Relaxed structures: P-6m2 WC(11-20) on P-3m1 Pd3P2S8(0001)

8 cells of WC(11-20) on 3 of Pd3P2S8(0001), with [1-101] along [1-100]; the film is strained by +4.9% and +2.3% in the plane and −2.1% along its normal. The learned potential PET-MAD placed the film on the substrate, for up to three pairs of terminations. DFT then relaxed up to 6 Å on each side of the interface, with the rest of the substrate held and the rest of the film rigid, and the same atoms of each slab alone.

The interface (64 C, 18 P, 27 Pd, 72 S and 64 W atoms), relaxed in r2SCAN+rVV10:
245
Lattice="0 11.8874 0 -10.2948 -5.9437 0 0 0 48" pbc="T T F"
S -6.867 -3.965 6.695
S -3.435 1.979 6.695
S -0.004 7.923 6.695
P -6.863 -3.958 8.592
P -3.431 1.985 8.592
P 0 7.929 8.592
S -8.452 -4.874 9.66
S -6.861 -2.127 9.66
S -8.709 1.069 9.662
S -5.021 1.07 9.66
S -1.845 1.069 9.662
S -10.293 3.817 9.66
S -3.429 3.817 9.66
S -5.277 7.013 9.662
S -1.589 7.013 9.66
Pd -8.584 -2.967 11.014
Pd -5.146 -2.968 11.018
Pd -3.435 0 11.015
Pd -8.578 2.976 11.018
Pd -5.152 2.977 11.014
Pd -1.714 2.975 11.018
Pd -6.866 5.944 11.015
Pd -0.003 5.944 11.015
Pd -1.72 8.921 11.014
S -8.71 -1.062 12.367
S -5.019 -1.063 12.371
S -1.847 -1.062 12.367
S -6.862 2.13 12.367
S 0.001 2.13 12.367
S -8.451 4.881 12.371
S -5.279 4.881 12.367
S -1.588 4.881 12.371
S -3.431 8.074 12.367
P -3.432 -1.981 13.43
P -6.863 3.962 13.43
P 0 3.962 13.43
S -6.863 -3.962 13.954
S -3.432 1.981 13.954
S 0 7.925 13.954
S -3.432 -1.981 15.336
S -6.863 3.962 15.336
S 0 3.962 15.336
P -6.863 -3.962 15.859
P -3.432 1.981 15.859
P 0 7.925 15.859
S -8.449 -4.878 16.913
S -6.863 -2.131 16.913
S -8.709 1.065 16.913
S -5.018 1.065 16.913
S -1.845 1.065 16.913
S -3.432 3.813 16.913
S -5.277 7.009 16.913
S -1.586 7.009 16.913
S 0 9.756 16.913
Pd -8.579 -2.972 18.275
Pd -5.147 -2.972 18.275
Pd -3.432 0 18.275
Pd -8.579 2.972 18.275
Pd -5.147 2.972 18.275
Pd -1.716 2.972 18.275
Pd -6.863 5.944 18.275
Pd 0 5.944 18.275
Pd -1.716 8.915 18.275
S -8.709 -1.065 19.637
S -5.018 -1.065 19.637
S -1.845 -1.066 19.637
S -6.863 2.131 19.637
S 0 2.131 19.637
S -8.449 4.878 19.637
S -5.277 4.878 19.637
S -1.586 4.878 19.637
S -3.432 8.075 19.637
P -3.432 -1.981 20.691
P -6.863 3.962 20.691
P 0 3.962 20.691
S -6.863 -3.962 21.214
S -3.432 1.981 21.214
S 0 7.925 21.214
S -3.432 -1.981 22.596
S -6.863 3.962 22.596
S 0 3.962 22.596
P -6.863 -3.962 23.12
P -3.432 1.981 23.12
P 0 7.925 23.12
S -10.273 3.798 24.15
S -1.53 6.879 24.112
S -8.44 6.968 24.133
S -5.268 6.95 24.109
S -6.805 -2.155 24.204
S -1.908 0.968 24.213
S -8.681 1.051 24.166
S -5.027 1.041 24.269
S -3.475 3.761 24.285
Pd -1.673 8.78 25.446
Pd -8.522 -3.038 25.516
Pd -10.225 -0.071 25.521
Pd -6.857 5.9 25.494
Pd -3.455 -0.123 25.628
Pd -1.708 2.876 25.558
Pd -8.586 2.951 25.551
Pd -5.122 8.771 25.56
Pd -5.196 2.929 25.679
S -3.384 7.792 26.709
S -10.235 -3.927 26.839
S -8.514 4.892 26.776
S -1.799 10.656 26.838
S -8.637 -1.143 26.894
S -1.472 4.769 26.91
S -5.353 4.83 27.01
S -4.88 -1.379 27.144
S -6.969 2.196 27.105
P -10.185 -2.146 27.975
P -3.153 9.463 27.969
P -7.062 4.121 28.132
S -3.387 1.25 28.5
S -0.497 8.31 28.645
S -6.825 7.161 28.656
W -7.641 5.379 30.236
W -2.438 8.492 30.198
W -10.248 -1.95 30.32
W -7.603 -0.463 30.33
W -5.009 0.97 30.274
W -2.432 2.445 30.281
W -10.163 3.945 30.266
W -4.977 6.971 30.314
C -7.105 7.512 30.333
C -9.619 0.023 30.417
C -7.041 1.49 30.396
C -1.929 4.499 30.432
C -9.605 5.984 30.361
C -4.538 8.956 30.402
C -4.471 2.995 30.507
C -1.893 10.46 30.459
W -8.875 -4.289 31.596
W -6.264 -2.778 31.619
C -8.419 -2.085 31.617
W -3.694 -1.315 31.638
C -5.827 -0.574 31.628
W -1.108 0.16 31.618
C -3.26 0.904 31.646
W -8.847 1.645 31.613
C -0.698 2.377 31.64
W -6.273 3.123 31.607
C -8.426 3.827 31.602
W -3.689 4.615 31.619
C -5.848 5.362 31.586
W -1.137 6.14 31.626
C -3.217 6.871 31.582
C -0.695 8.338 31.642
W -10.126 -2.07 33.101
W -7.559 -0.582 33.079
C -9.706 0.16 33.079
W -4.982 0.907 33.092
C -7.123 1.641 33.072
W -2.41 2.392 33.096
C -4.553 3.122 33.081
W -10.131 3.873 33.081
C -1.978 4.617 33.083
W -7.55 5.358 33.054
C -9.696 6.097 33.073
W -4.989 6.85 33.064
C -7.131 7.587 33.056
W -2.406 8.341 33.077
C -4.554 9.078 33.081
C -1.979 10.556 33.078
W -8.838 -4.303 34.484
W -6.272 -2.812 34.492
C -8.405 -2.078 34.508
W -3.7 -1.325 34.494
C -5.84 -0.591 34.505
W -1.119 0.164 34.496
C -3.261 0.897 34.511
W -8.843 1.646 34.494
C -0.69 2.377 34.51
W -6.273 3.134 34.487
C -8.409 3.871 34.498
W -3.698 4.624 34.491
C -5.843 5.354 34.493
W -1.123 6.107 34.49
C -3.27 6.847 34.495
C -0.689 8.329 34.507
W -10.129 -2.069 35.938
W -7.555 -0.583 35.938
C -9.704 0.16 35.931
W -4.981 0.903 35.938
C -7.13 1.646 35.931
W -2.408 2.389 35.938
C -4.557 3.132 35.931
W -10.129 3.875 35.938
C -1.983 4.617 35.931
W -7.555 5.361 35.938
C -9.704 6.103 35.931
W -4.981 6.846 35.938
C -7.13 7.589 35.931
W -2.408 8.332 35.938
C -4.557 9.075 35.931
C -1.983 10.561 35.931
W -8.834 -4.313 37.345
W -6.26 -2.827 37.345
C -8.413 -2.073 37.349
W -3.687 -1.341 37.345
C -5.839 -0.587 37.349
W -1.113 0.145 37.345
C -3.265 0.899 37.349
W -8.834 1.631 37.345
C -0.692 2.385 37.349
W -6.26 3.116 37.345
C -8.413 3.871 37.349
W -3.687 4.602 37.345
C -5.839 5.357 37.349
W -1.113 6.088 37.345
C -3.265 6.843 37.349
C -0.692 8.328 37.349
W -10.125 -2.074 38.827
W -7.551 -0.588 38.827
C -9.684 0.127 38.801
W -4.978 0.898 38.827
C -7.111 1.613 38.801
W -2.404 2.384 38.827
C -4.537 3.099 38.801
W -10.125 3.87 38.827
C -1.963 4.585 38.801
W -7.551 5.356 38.827
C -9.684 6.071 38.801
W -4.978 6.842 38.827
C -7.111 7.557 38.801
W -2.404 8.328 38.827
C -4.537 9.043 38.801
C -1.963 10.529 38.801
W -8.914 -4.181 40.05
W -6.34 -2.695 40.05
W -3.767 -1.209 40.05
W -1.193 0.277 40.05
W -8.914 1.763 40.05
W -6.34 3.249 40.05
W -3.767 4.734 40.05
W -1.193 6.22 40.05
C -8.337 -2.202 40.067
C -5.764 -0.716 40.067
C -3.19 0.769 40.067
C -0.616 2.256 40.067
C -8.337 3.741 40.067
C -5.764 5.227 40.067
C -3.19 6.713 40.067
C -0.616 8.199 40.067

The strained slab of P-6m2 WC(11-20) alone (64 C and 64 W atoms), relaxed in r2SCAN+rVV10:
128
Lattice="0 11.8874 0 -10.2948 -5.9437 0 0 0 23.04" pbc="T T F"
W -7.822 -2.708 6.65
C -9.817 -2.22 6.704
W -5.248 -1.222 6.65
C -7.243 -0.734 6.704
W -2.675 0.264 6.65
C -4.669 0.752 6.704
W -0.101 1.75 6.65
C -2.096 2.238 6.704
W -7.822 3.236 6.65
C -9.817 3.724 6.704
W -5.248 4.722 6.65
C -7.243 5.209 6.704
W -2.675 6.208 6.65
C -4.669 6.695 6.704
W -0.101 7.694 6.65
C -2.096 8.181 6.704
C -8.598 -4.332 7.921
C -6.024 -2.846 7.921
C -3.451 -1.36 7.921
W -9.044 -0.582 7.932
C -0.877 0.126 7.921
W -6.471 0.904 7.932
C -8.598 1.611 7.921
W -3.897 2.39 7.932
C -6.024 3.097 7.921
W -1.323 3.876 7.932
C -3.451 4.583 7.921
W -9.045 5.362 7.932
C -0.877 6.069 7.921
W -6.471 6.848 7.932
W -3.897 8.334 7.932
W -1.323 9.82 7.932
W -7.755 -2.818 9.385
C -9.901 -2.079 9.386
W -5.182 -1.333 9.385
C -7.327 -0.594 9.386
W -2.608 0.153 9.385
C -4.753 0.892 9.386
W -0.034 1.639 9.385
C -2.18 2.378 9.386
W -7.755 3.125 9.385
C -9.901 3.864 9.386
W -5.182 4.611 9.385
C -7.327 5.35 9.386
W -2.608 6.097 9.385
C -4.753 6.836 9.386
W -0.034 7.583 9.385
C -2.18 8.322 9.386
C -8.613 -4.307 10.811
C -6.039 -2.821 10.811
C -3.466 -1.335 10.811
W -9.046 -0.585 10.798
C -0.892 0.15 10.811
W -6.472 0.901 10.798
C -8.613 1.636 10.811
W -3.899 2.387 10.798
C -6.039 3.122 10.811
W -1.325 3.872 10.798
C -3.466 4.608 10.811
W -9.046 5.358 10.798
C -0.892 6.094 10.811
W -6.472 6.844 10.798
W -3.899 8.33 10.798
W -1.325 9.816 10.798
W -7.757 -2.816 12.245
C -9.906 -2.073 12.238
W -5.183 -1.33 12.245
C -7.332 -0.587 12.238
W -2.609 0.156 12.245
C -4.759 0.899 12.238
W -0.036 1.642 12.245
C -2.185 2.385 12.238
W -7.757 3.128 12.245
C -9.906 3.871 12.238
W -5.183 4.614 12.245
C -7.332 5.357 12.238
W -2.609 6.1 12.245
C -4.759 6.843 12.238
W -0.036 7.586 12.245
C -2.185 8.329 12.238
C -8.615 -4.305 13.655
C -6.041 -2.819 13.655
C -3.467 -1.334 13.655
W -9.036 -0.602 13.652
C -0.894 0.152 13.655
W -6.462 0.884 13.652
C -8.615 1.638 13.655
W -3.888 2.37 13.652
C -6.041 3.124 13.655
W -1.315 3.856 13.652
C -3.467 4.61 13.655
W -9.036 5.342 13.652
C -0.894 6.096 13.655
W -6.462 6.828 13.652
W -3.888 8.314 13.652
W -1.315 9.8 13.652
W -7.753 -2.821 15.134
C -9.886 -2.105 15.108
W -5.18 -1.335 15.134
C -7.312 -0.619 15.108
W -2.606 0.151 15.134
C -4.739 0.867 15.108
W -0.032 1.637 15.134
C -2.165 2.353 15.108
W -7.753 3.123 15.134
C -9.886 3.838 15.108
W -5.18 4.609 15.134
C -7.312 5.324 15.108
W -2.606 6.095 15.134
C -4.739 6.81 15.108
W -0.032 7.581 15.134
C -2.165 8.296 15.108
C -8.539 -4.435 16.374
C -5.965 -2.949 16.374
C -3.392 -1.463 16.374
W -9.116 -0.47 16.357
C -0.818 0.023 16.374
W -6.542 1.016 16.357
C -8.539 1.509 16.374
W -3.969 2.502 16.357
C -5.965 2.995 16.374
W -1.395 3.988 16.357
C -3.392 4.481 16.374
W -9.116 5.474 16.357
C -0.818 5.967 16.374
W -6.542 6.96 16.357
W -3.969 8.446 16.357
W -1.395 9.932 16.357
